Relaxed surfaces of BaSc2F8 (C2/m)

Miller indices refer to the conventional cell with roughly a = 6.6 Å, b = 10.1 Å, c = 4.1 Å, beta = 98.7°. A slab's termination, or an adsorbate's site, needn't be the most stable one. Unless it was free, the lattice is the bulk crystal's, which may come from another functional.

A (11-1) slab (3 Ba, 24 F and 6 Sc atoms), relaxed in r2SCAN with the first 13 atoms held:
33
Lattice="6.0314 0 0 -2.7274 6.4722 0 0 0 26.267" pbc="T T F"
F 3.998 0.76 11.365
F 1.715 1.404 11.437
F 3.437 3.325 12.199
F -2.348 6 12.356
F 1.071 4.413 12.546
Sc -0.131 6.147 12.532
Ba -0.318 2.163 13.133
Sc 2.799 4.652 13.735
F 1.596 6.386 13.72
F -1.016 4.799 13.911
F 1.958 1.001 14.068
F 3.68 2.923 14.83
F 1.397 3.567 14.902
F 0.924 5.212 7.995
F 0.368 2.216 8.227
F 3.382 1.303 8.867
F 4.026 4.035 8.88
Sc 0.005 3.931 9.086
Ba 2.918 6.441 9.348
F 1.78 3.845 10.078
Sc 3.191 2.452 10.369
F -0.735 2.6 10.523
F -0.459 5.352 10.597
F 0.099 1.726 15.744
F 3.127 5.447 15.67
Sc 2.204 1.874 15.898
F 3.615 0.482 16.189
Ba -0.25 4.358 16.918
Sc 5.39 0.395 17.181
F 1.369 0.292 17.387
F 2.013 3.024 17.4
F 5.027 2.11 18.039
F 1.744 5.587 18.272

A (100) slab (4 Ba, 32 F and 8 Sc atoms), relaxed in r2SCAN:
44
Lattice="4.0974 0 0 0 10.0905 0 0 0 28.0917" pbc="T T F"
F 2.081 1.773 7.895
F 2.081 8.318 7.895
F 1.476 5.045 8.217
Ba 0.034 0 8.952
F 0.024 2.8 9.144
F 0.024 7.291 9.144
Sc 2.08 3.297 9.199
Sc 2.08 6.793 9.199
F 3.158 5.045 9.873
F 2.136 1.417 10.365
F 2.136 8.673 10.365
F 1.521 3.588 11.19
F 1.521 6.502 11.19
F 0.554 0 11.697
Sc 1.555 1.737 12.382
F 3.612 2.322 12.422
F 3.612 7.769 12.422
Sc 1.555 8.353 12.382
Ba 3.623 5.045 12.481
F 2.553 0 12.98
F 1.619 3.614 13.669
F 1.619 6.477 13.669
F 1.073 1.431 14.423
F 1.073 8.659 14.423
F 0.139 5.045 15.111
Ba 3.167 0 15.61
F 3.178 2.724 15.67
Sc 1.137 3.308 15.709
Sc 1.137 6.783 15.709
F 3.178 7.367 15.67
F 2.139 5.045 16.394
F 1.171 1.457 16.901
F 1.171 8.634 16.901
F 0.557 3.628 17.727
F 0.557 6.462 17.727
F 3.632 0 18.218
Sc 0.612 1.748 18.893
F 2.668 2.245 18.947
F 2.668 7.845 18.947
Sc 0.612 8.343 18.893
Ba 2.658 5.045 19.139
F 1.217 0 19.875
F 0.611 3.273 20.197
F 0.611 6.818 20.197

A (001) slab (6 Ba, 48 F and 12 Sc atoms), relaxed in r2SCAN with the first 28 atoms held:
66
Lattice="6.0314 0 0 -1.2129 11.0586 0 0 0 27.9682" pbc="T T F"
Ba 5.713 0.486 11.956
F 1.958 1.977 11.956
F -0.185 4.524 11.956
Ba 2.091 6.015 11.956
F 4.367 7.506 11.956
F 2.224 10.053 11.956
F 3.481 3.894 12.909
F -0.142 9.423 12.909
F 3.68 0.957 13.754
F 0.062 2.538 13.754
F 0.058 6.486 13.754
F 2.471 8.067 13.754
Sc 2.278 2.534 13.984
Sc 5.208 4.453 13.984
Sc 4.687 8.063 13.984
Sc 1.586 9.982 13.984
F 1.397 0.5 14.214
F 1.393 4.449 14.214
F 3.806 6.029 14.214
F 3.802 9.978 14.214
F 4.006 3.092 15.06
F 0.383 8.622 15.06
Ba 5.395 0.971 16.012
F 1.64 2.462 16.012
F -0.503 5.01 16.012
Ba 1.773 6.501 16.012
F 4.049 7.992 16.012
F 1.906 10.539 16.012
F -0.158 4.451 8.02
Ba 2.243 5.673 7.988
F 4.44 7.248 8
F 1.713 9.259 7.999
F 2.669 2.981 8.128
F 3.899 0.66 9.719
Sc 2.385 2.086 9.845
F 0.303 2.246 9.814
Sc 1.935 9.763 9.793
Sc -0.431 4.16 9.926
F 0.29 6.214 9.886
F 2.611 7.617 9.929
Sc 4.724 7.644 9.883
F 1.61 0.143 9.966
F 3.997 5.542 9.994
F 4.021 9.576 9.965
F 1.686 4.172 10.151
F 0.339 8.654 10.395
F 4.055 3.02 10.531
F 3.431 3.966 17.437
F -0.097 9.391 17.574
F -0.231 2.814 17.817
F 3.49 1.444 17.974
Sc 1.886 2.826 18.042
F -0.155 6.844 18.002
F 2.252 8.469 18.003
F 3.662 10.428 18.039
F 1.164 0.772 18.082
Sc 5.101 4.9 18.123
Sc 1.55 10.401 18.086
F 1.152 4.74 18.154
F 3.587 6.326 18.249
Sc 4.338 8.282 18.175
F 4.817 4.005 19.84
F 1.612 2.535 19.948
Ba 5.244 1.313 19.98
F 4.561 8.786 19.969
F 1.833 10.797 19.968

A (13-1) slab (10 Ba, 80 F and 20 Sc atoms), relaxed in r2SCAN with the first 40 atoms held:
110
Lattice="7.5501 0 0 1.8482 14.4156 0 0 0 28.2281" pbc="T T F"
F 3.174 3.076 12.365
F 1.584 5.326 12.397
F 4.098 10.284 12.365
F 2.508 12.534 12.397
F 5.086 0.423 12.45
F 6.01 7.631 12.45
F 7.579 0.714 12.719
F 8.503 7.922 12.719
Ba 5.88 2.979 12.871
Ba 6.804 10.187 12.871
F 4.18 5.243 13.024
F 5.105 12.451 13.024
F 2.626 0.631 13.346
F 6.673 5.534 13.292
F 3.55 7.839 13.346
F 7.597 12.742 13.292
F 1.036 2.882 13.378
F 1.96 10.09 13.378
Sc 2.44 4.318 14.063
Sc 3.364 11.526 14.063
Sc 5.171 6.733 14.165
Sc 6.096 13.941 14.165
F 5.651 0.962 14.85
F 4.061 3.212 14.882
F 0.938 5.517 14.936
F 6.576 8.169 14.85
F 4.985 10.42 14.882
F 1.862 12.725 14.936
F 3.431 5.808 15.204
F 4.355 13.016 15.204
Ba 0.807 0.864 15.357
Ba 1.731 8.072 15.357
F 6.658 3.129 15.509
F 7.582 10.337 15.509
F 1.601 3.42 15.778
F 6.028 5.725 15.832
F 2.525 10.628 15.778
F 6.952 12.932 15.832
F 3.513 0.767 15.864
F 4.437 7.975 15.864
F 5.085 1.162 7.6
F 8.796 11.721 7.581
Ba 9.277 14.344 7.898
F 7.669 2.498 8.102
F 7.04 9.483 8.094
F 5.475 4.571 8.308
F 4.462 7.14 8.289
F 2.566 0.042 8.368
F 6.379 12.274 8.583
F 4.157 10.107 8.71
Sc 5.416 8.644 9.026
Sc 7.81 11.083 9.143
Sc 4.019 1.14 9.215
Sc 6.886 3.774 9.324
F 0.779 5.113 9.716
F 2.628 2.526 9.825
F 5.673 0.089 9.921
F 1.733 12.495 9.874
Ba 3.519 5.313 10.012
F 6.777 7.405 9.988
F 5.24 2.654 10.063
F 6.205 10.052 10.347
Ba 4.392 12.207 10.27
F 0.706 0.279 10.49
F 1.46 9.977 10.622
F 1.85 7.25 10.659
F 4.171 8.211 10.655
F 3.176 0.34 10.898
F 6.115 4.984 10.921
F 7.766 2.804 10.959
F 7.19 12.134 10.993
Sc 7.568 6.415 11.557
Sc 8.477 13.63 11.595
Sc 1.756 1.656 11.71
Sc 2.641 8.803 11.782
Sc 4.97 2.248 16.446
Sc 5.855 9.396 16.518
Sc 8.533 11.837 16.633
Sc 7.593 4.637 16.671
F 2.269 13.333 17.235
F 1.496 6.067 17.307
F 7.395 8.247 17.269
F 4.435 10.711 17.33
F 6.151 1.075 17.606
F 3.44 2.84 17.574
F 5.761 3.801 17.569
F 6.905 10.772 17.738
F 1.406 0.999 17.881
Ba 5.068 13.259 17.958
F 0.834 3.647 18.24
Ba 4.093 5.738 18.216
F 2.371 8.397 18.165
F 1.938 10.962 18.307
F 4.983 8.525 18.403
F 7.726 12.971 18.354
F 6.832 5.938 18.512
Sc 8.275 7.277 18.904
Sc 3.592 9.911 19.013
Sc 9.199 14.383 19.085
Sc 2.195 2.407 19.202
F 3.454 0.944 19.519
F 3.08 13.193 19.645
F 3.149 3.912 19.939
F 2.136 6.48 19.92
F 5.045 11.009 19.86
F 0.571 1.569 20.134
F 7.492 8.554 20.127
Ba 7.733 11.122 20.33
F 2.526 9.89 20.628
F 8.213 13.746 20.647

A (13-2) slab (6 Ba, 48 F and 12 Sc atoms), relaxed in r2SCAN with the first 26 atoms held:
66
Lattice="7.0234 0 0 -0.222 11.1227 0 0 0 27.2594" pbc="T T F"
F 0.406 9.654 11.643
F 6.441 0.679 11.906
F 0.136 5.722 11.89
F 5.949 7.87 12.153
F 2.505 4.568 12.433
F 0.583 2.79 12.651
Sc 5.494 9.861 12.728
Ba 2.117 0.56 12.764
Sc 5.542 2.381 12.8
F 3.429 9.453 12.877
F 1.508 7.674 13.095
F 5.087 4.373 13.375
F 4.817 0.441 13.622
F 3.877 6.52 13.638
F 3.607 2.588 13.885
F -0.06 10.409 14.165
F 5.043 8.631 14.382
Sc 3.152 4.58 14.46
Ba 6.576 6.401 14.495
Sc 2.978 8.222 14.531
F 1.087 4.171 14.609
F 6.189 2.393 14.826
F 2.523 10.214 15.106
F 1.535 1.239 15.369
F 2.253 6.282 15.353
F 1.042 8.43 15.616
F 2.135 1.45 7.981
F 4.625 10.326 8.052
F 1.609 9.377 8.545
F 4.017 7.547 8.697
F 5.143 1.863 8.785
Ba 0.034 0.053 9.099
Sc 3.445 9.317 9.211
Sc 3.331 1.904 9.411
F 6.558 7.414 9.7
F 2.995 3.857 9.781
F 2.932 0.021 10.137
F 1.727 5.893 10.205
F 1.409 2.12 10.417
Ba 4.459 5.993 10.701
F 4.911 9.821 10.703
F 2.664 8.208 10.783
F 6.154 3.669 10.851
Sc 1.123 4.08 11.059
Sc 0.779 7.596 11.135
F 4.083 2.019 11.423
F 4.61 4.942 15.837
Sc 0.669 10.487 16.124
Sc 0.547 2.881 16.201
F 2.539 3.292 16.409
F 5.808 9.875 16.476
Ba 4.235 0.968 16.559
F 3.56 8.263 16.557
F 0.261 4.841 16.842
F 6.967 1.068 17.054
F 5.762 6.94 17.122
F 5.698 3.104 17.478
F 1.914 10.669 17.56
Sc 5.363 5.057 17.848
Sc 5.026 8.767 18.048
Ba 1.636 6.908 18.161
F 3.55 5.098 18.474
F 4.454 10.537 18.562
F -0.161 8.707 18.714
F 3.846 7.758 19.207
F 6.559 5.511 19.278

A (24-1) slab (6 Ba, 48 F and 12 Sc atoms), relaxed in r2SCAN:
66
Lattice="7.5501 0 0 -1.5537 9.6479 0 0 0 27.8698" pbc="T T F"
F 4.6 7.496 7.87
F 2.229 4.947 8.231
F 0.484 2.473 8.25
F 5.167 4.56 8.841
Sc 3.868 6.001 8.912
Ba 5.764 9.543 9.198
F 2.974 2.407 9.267
Sc 1.455 3.544 9.558
F 2.483 7.343 9.671
F 4.772 0.232 9.804
F -0.008 7.893 10.178
F 5.237 6.844 10.32
F 3.181 4.889 10.513
F 0.042 2.314 10.649
F 0.325 5.077 10.67
Ba 4.937 2.779 10.884
Sc 1.962 8.775 10.956
F 1.986 0.495 11.178
Sc -0.793 6.503 11.58
F 2.094 3.06 11.664
F 6.958 0.303 11.905
F 3.478 7.822 12.027
F 4.437 0.467 12.318
F 5.372 5.094 12.306
F 0.946 7.518 12.346
Sc 0.93 1.675 12.628
Ba 2.585 5.365 12.947
F 5.849 7.697 13.041
F 6.856 2.911 13.057
F -0.092 5.531 13.407
Sc 4.268 9.119 13.499
F 4.314 3.21 13.63
F 2.43 0.748 13.725
F 1.835 3.021 14.145
F -0.049 0.559 14.24
Sc 5.993 4.298 14.371
F 2.803 7.886 14.463
F 4.959 0.859 14.813
F 4.412 5.721 14.829
Ba 0.127 8.052 14.922
Sc 3.334 2.094 15.242
F 1.765 5.899 15.524
F -0.172 3.303 15.552
F 4.89 8.324 15.564
F -0.767 5.595 15.842
F 4.857 3.467 15.964
F 2.171 0.709 16.205
Sc 3.504 6.914 16.289
F 2.279 3.275 16.692
Sc 0.749 4.643 16.914
Ba 6.878 0.99 16.986
F 4.223 1.456 17.221
F 2.386 8.34 17.2
F -0.469 8.528 17.357
F 5.025 6.573 17.549
F 2.719 5.524 17.691
F -0.507 3.537 18.066
F 0.228 6.074 18.199
Sc 2.81 0.226 18.312
F 1.291 1.362 18.603
Ba 4.497 3.874 18.671
Sc -1.157 7.417 18.957
F 5.094 8.857 19.029
F 3.781 1.296 19.619
F 0.483 8.47 19.639
F 5.661 5.921 19.999

A (111) slab (4 Ba, 32 F and 8 Sc atoms), relaxed in r2SCAN:
44
Lattice="6.0314 0 0 2.0911 7.2548 0 0 0 27.5289" pbc="T T F"
F 6.684 2.991 7.491
F 4.599 0.176 8.129
F 3.747 2.633 8.302
F 4.568 5.848 8.39
Sc 5.557 1.932 8.655
Ba 2.304 4.647 8.877
F 1.154 0.727 9.074
Sc 3.032 0.036 9.603
F 6.176 3.367 10.012
F 4.695 1.131 10.372
F 6.445 5.903 10.383
F 4.074 5.975 10.922
F 3.79 3.443 11.017
F 2.286 1.313 11.319
Sc 5.504 4.443 11.686
F 1.722 4.556 11.911
Ba 2.139 7.239 12.283
F 6.39 2.725 12.574
Sc 2.585 2.826 12.696
F 5.816 6.048 13.028
F 4.29 3.914 13.284
F 4.001 1.413 13.464
F 1.712 1.257 14.065
F 3.514 6.011 14.245
F 1.988 3.877 14.501
Sc 5.219 7.099 14.833
F 7.446 7.2 14.955
Ba 5.666 2.686 15.246
F 6.083 5.37 15.618
Sc 2.3 5.482 15.842
F 3.428 1.357 16.21
F 4.014 6.482 16.512
F 3.73 3.95 16.607
F 1.36 4.022 17.146
F 1.018 1.539 17.157
F 7.659 6.558 17.517
Sc 2.681 2.634 17.926
F 4.559 1.944 18.455
Ba 5.5 5.279 18.652
Sc 6.188 0.739 18.874
F 3.236 4.077 19.138
F 1.966 0.037 19.227
F 1.114 2.494 19.4
F 7.152 6.934 20.038

A (010) slab (6 Ba, 48 F and 12 Sc atoms), relaxed in r2SCAN:
66
Lattice="7.2668 0 0 3.5644 7.379 0 0 0 30.9357" pbc="T T F"
F 5.988 3.863 7.82
F 4.96 0.44 7.955
Ba 3.652 7.082 8.041
F 2.398 0.411 8.565
F 4.004 4.828 9.294
F 7.285 2.084 9.425
F 9.018 5.87 9.429
Sc 7.55 7.354 9.622
Sc 5.67 3.678 9.652
F 4.668 1.909 10.107
F 6.518 5.535 10.098
F 2.005 3.48 10.702
F 3.778 7.182 10.653
F 2.635 0.663 11.224
Sc 2.771 5.361 11.193
Sc 0.933 1.823 11.253
F 6.709 3.252 11.503
F 8.474 6.923 11.514
F 4.44 4.204 11.573
F 7.175 1.198 12.927
Ba 4.562 1.849 12.923
F 8.967 4.861 12.919
Ba 6.359 5.568 12.908
F 1.941 2.405 13.042
F 3.703 6.123 13.014
F 2.485 0.422 14.398
F 6.569 3.179 14.362
F 4.272 4.129 14.418
F 8.346 6.856 14.363
Sc 0.898 1.842 14.737
Sc 2.681 5.539 14.705
F 7.236 0.041 15.297
F 9.022 3.731 15.299
F 4.552 1.803 15.636
F 6.338 5.493 15.639
Sc 5.408 3.692 16.199
Sc 7.19 7.374 16.23
F 2.034 1.405 16.518
F 3.821 5.112 16.538
F 7.005 2.356 16.573
F 8.792 6.057 16.572
F 4.365 3.129 17.893
F 6.168 6.791 17.921
F 4.606 0.673 18.016
Ba 9.011 3.685 18.013
F 6.398 4.336 18.009
Ba 10.779 7.346 18.028
F 1.867 1.33 19.362
F 6.865 2.283 19.433
F 8.664 5.99 19.421
Sc 3.536 0.173 19.743
Sc 5.373 3.711 19.683
F 3.671 4.871 19.711
F 4.302 2.054 20.234
F 6.093 5.732 20.283
F 8.906 3.625 20.828
F 10.62 7.378 20.838
Sc 7.904 1.857 21.284
Sc 9.587 5.56 21.313
F 6.289 3.451 21.511
F 8.12 7.043 21.507
F 2.303 0.706 21.641
F 3.909 5.123 22.37
Ba 6.22 5.831 22.894
F 8.614 5.094 22.98
F 7.585 1.672 23.116

A (021) slab (4 Ba, 32 F and 8 Sc atoms), relaxed in r2SCAN with the first 18 atoms held:
44
Lattice="6.6101 0 0 2.7244 6.4735 0 0 0 28.6934" pbc="T T F"
F 3.494 1.945 12.024
F 0.928 0.291 12.268
Sc 5.739 6.379 12.283
Ba 6.029 2.541 12.766
Sc 2.434 5.177 13.249
F 4.521 4.792 13.264
F 1.955 3.138 13.508
F 6.957 5.08 13.622
F 2.724 0.73 14.222
F 6.029 0.421 14.471
F 4.521 2.544 15.071
F 2.913 4.486 15.185
Sc 2.434 2.447 15.444
F 6.957 2.832 15.429
Ba 5.449 5.083 15.927
F 1.216 0.86 16.425
Sc 5.739 1.245 16.411
F 7.985 5.68 16.67
F 6.443 2.197 7.975
F 6.931 5.484 8.596
F 1.972 3.602 8.732
F 4.376 4.209 9.042
Sc 6.395 3.713 9.2
Ba 9.284 6.415 9.382
F 2.6 0.698 10.143
F 5.052 2.156 10.121
Sc 3.056 2.711 10.154
F 7.527 2.575 10.606
F 5.979 4.7 11.097
F 2.763 4.407 11.288
F 7.824 6.457 11.881
F 3.654 1.167 16.812
F 2.105 3.218 17.406
F 5.5 2.924 17.597
F 3.952 5.049 18.087
Sc 8.422 4.913 18.54
F 6.154 0.452 18.55
F 6.427 5.468 18.573
Ba 2.194 1.209 19.312
Sc 5.084 3.911 19.493
F 7.103 3.415 19.651
F 2.896 4.022 19.962
F 4.548 2.14 20.097
F 5.036 5.427 20.718

A (151) slab (6 Ba, 48 F and 12 Sc atoms), relaxed in r2SCAN:
66
Lattice="8.2558 0 0 -2.1182 9.5588 0 0 0 26.5612" pbc="T T F"
F 4.453 7.501 7.835
F 2.647 4.919 8.069
F 5.496 4.339 8.4
F 0.142 2.693 8.683
Sc 4.435 5.883 8.886
Ba -1.852 9.439 9.006
F 6.483 6.817 9.141
Sc 1.612 3.812 9.435
F 4.425 0.74 9.476
F 0.432 8.344 9.46
F 0.338 5.319 9.67
F 2.053 1.893 10.115
F 3.059 6.945 10.075
F 3.528 4.23 10.161
Ba 5.752 2.754 10.492
Sc 2.054 8.69 10.546
F 4.225 9.31 10.646
F 5.358 5.686 10.886
Sc -0.903 6.355 10.95
F -0.159 1.364 11.348
F -1.785 8.211 11.358
F 1.468 3.793 11.521
F 0.938 7.056 11.611
F 2.889 0.19 11.832
F -0.866 4.438 11.772
Sc 1.659 1.861 12.251
F 3.604 2.657 12.363
Ba 3.285 5.561 12.504
F 2.948 8.392 12.476
Sc 4.975 9.263 12.616
F 5.867 1.359 12.906
F -1.015 6.391 13.119
F 5.443 3.973 13.22
F 0.695 0.26 13.341
F 5.035 7.401 13.442
F 0.271 2.874 13.655
Sc -0.956 4.528 13.945
F 1.072 5.399 14.085
Ba 0.734 8.231 14.057
F 2.533 1.576 14.198
Sc 4.479 2.372 14.31
F 3.249 4.043 14.729
F 4.885 9.354 14.79
F 4.67 0.44 15.04
F 3.081 6.735 14.95
F 6.296 2.869 15.213
F 5.805 5.581 15.203
Sc 4.922 7.437 15.611
F -1.339 8.106 15.675
F -0.206 4.482 15.915
Sc 1.966 5.102 16.015
Ba 0.385 1.479 16.069
F 2.61 0.003 16.4
F 4.085 2.339 16.446
F 0.96 6.846 16.487
F 3.681 8.473 16.891
Sc 4.526 0.421 17.126
F 1.713 3.493 17.086
F 3.587 5.448 17.101
F 5.792 6.975 17.42
Ba 5.872 4.353 17.555
Sc -0.416 7.909 17.675
F 5.995 1.54 17.879
F -1.477 9.453 18.162
F 1.372 8.872 18.492
F -0.434 6.291 18.726

A (131) slab (5 Ba, 40 F and 10 Sc atoms), relaxed in r2SCAN with the first 20 atoms held:
55
Lattice="7.0234 0 0 -0.4469 8.2437 0 0 0 27.5195" pbc="T T F"
F 5.294 0.287 11.718
F 3.832 5.291 11.756
Ba 2.342 3.01 12.164
F 0.853 0.729 12.573
F 6.414 5.733 12.611
F 5.042 3.458 12.905
F 2.926 7.287 13.008
Sc 5.941 1.573 13.284
Sc 0.861 7.063 13.381
F 3.876 1.35 13.658
F 1.76 5.179 13.76
F 0.387 2.904 14.055
F 5.949 7.908 14.093
Ba 4.459 5.627 14.501
F 1.955 0.106 14.947
F 2.97 3.346 14.909
F 0.136 6.075 15.242
F 5.49 1.66 15.344
Sc 1.035 4.19 15.621
Sc 3.425 1.437 15.717
F 2.206 1.006 7.667
F 2.751 3.856 7.699
F 0.522 6.361 8.145
F 5.211 1.372 8.233
Sc 3.459 2.123 8.583
Sc 1.317 4.771 8.854
F 6.403 4.116 9.04
F 2.804 6.022 9.439
Ba 0.291 0.317 9.454
F 1.693 2.721 9.599
F 3.258 0.668 10.101
F 4.231 3.277 10.186
F 5.32 6.431 10.211
F 0.844 4.777 10.832
Sc 5.764 4.457 11.002
Sc 3.43 7.158 11.015
F 1.334 7.119 11.286
F 6.637 2.576 11.398
F 5.997 3.911 15.929
F 3.875 7.828 16.131
F 2.555 5.435 16.454
F 1.541 2.378 16.564
Ba 6.959 -0.001 16.946
F 5.105 5.888 17.216
F 4.048 2.552 17.379
F 0.487 4.667 17.555
F 2.487 0.135 17.65
Sc 5.546 3.941 17.983
Sc 3.264 6.738 17.993
F 6.582 2.207 18.285
F 3.883 4.678 18.917
F 4.577 7.845 18.859
Ba 1.722 3.424 19.295
F 1.909 6.182 19.271
F 6.355 4.23 19.776

A (131) slab (10 Ba, 80 F and 20 Sc atoms), relaxed in r2SCAN with the first 40 atoms held:
110
Lattice="8.2558 0 0 0.7605 14.0262 0 0 0 27.4813" pbc="T T F"
F 1.138 3.316 11.729
F 1.518 10.329 11.729
F 5.076 5.222 11.832
F 5.456 12.235 11.832
F 2.879 6.715 12.126
F 3.259 13.728 12.126
F 7.574 0.891 12.164
F 7.955 7.904 12.164
Ba 5.377 2.502 12.573
Ba 5.757 9.515 12.573
F 3.18 4.112 12.981
F 8.256 5.301 13.019
F 3.56 11.126 12.981
F 8.636 12.315 13.019
F 6.059 6.795 13.313
F 6.439 13.808 13.313
F 1.36 1.687 13.416
F 1.741 8.701 13.416
Sc 4.128 5.999 13.692
Sc 4.508 13.012 13.692
Sc 1.249 3.762 13.789
Sc 1.629 10.775 13.789
F 3.637 1.06 14.066
F 4.017 8.073 14.066
F 7.574 2.966 14.168
F 7.955 9.979 14.168
F 5.377 4.459 14.463
F 2.197 5.648 14.501
F 5.757 11.472 14.463
F 2.577 12.661 14.501
Ba 7.876 0.246 14.909
Ba 8.256 7.259 14.909
F 5.678 1.857 15.317
F 6.059 8.87 15.317
F 2.498 3.046 15.355
F 2.879 10.059 15.355
F 0.301 4.539 15.65
F 0.681 11.552 15.65
F 4.239 6.445 15.752
F 4.619 13.458 15.752
F 7.17 2.514 7.59
F 5.221 0.461 7.743
Ba 7.727 0.03 8.001
F 6.389 9.084 8.112
F 3.157 2.713 8.186
F 4.55 6.696 8.249
F 0.617 11.374 8.243
F 3.54 9.837 8.317
F 0.842 4.319 8.708
F 2.582 0.026 9.1
Sc 4.124 1.344 9.081
Sc 4.557 8.393 9.137
Sc 7.375 3.638 9.18
Sc 7.42 10.401 9.205
F 6.685 5.494 9.438
F 6.901 12.458 9.393
F 5.366 2.94 9.598
F 2.639 7.521 9.595
F 0.171 1.856 9.797
Ba 3.04 4.948 9.815
F 8.697 9.019 9.807
F 5.5 10.233 10.002
Ba 3.17 11.624 10.172
F 0.969 13.352 10.499
F 5.462 0.527 10.597
F 5.812 7.602 10.65
F 0.681 6.313 10.681
F 3.123 1.961 10.845
F 3.584 9.089 11.054
F 7.144 3.921 11.201
F 7.557 10.991 11.178
Sc 1.641 8.175 11.315
Sc 7.032 6.048 11.441
Sc 1.25 1.281 11.459
Sc 7.342 13.021 11.491
Sc 6.601 3.713 16.04
Sc 4.127 8.479 16.023
Sc 7.051 10.766 15.99
Sc 3.736 1.586 16.166
F 6.489 5.84 16.28
F 6.837 12.796 16.303
F 1.793 0.671 16.427
F 2.254 7.8 16.636
F 7.821 2.158 16.831
F 4.696 3.448 16.801
F 8.171 9.234 16.884
F 5.168 10.435 16.982
Ba 2.968 12.163 17.309
F 8.894 13.554 17.479
F 4.936 0.741 17.674
Ba 2.337 4.813 17.666
F 5.206 7.904 17.685
F 2.738 2.239 17.887
F 8.267 6.821 17.883
F 6.948 4.266 18.043
F 7.493 11.329 18.088
Sc 0.82 1.368 18.345
Sc 6.258 6.122 18.301
Sc 6.973 13.385 18.276
Sc 1.253 8.417 18.4
F 2.795 9.735 18.381
F 4.535 5.441 18.774
F 0.828 3.064 19.232
F 5.521 12.413 19.238
F 2.597 13.95 19.164
F 2.22 7.048 19.295
F 7.244 0.677 19.369
Ba 5.906 9.731 19.48
F 8.412 9.3 19.739
F 6.463 7.246 19.892
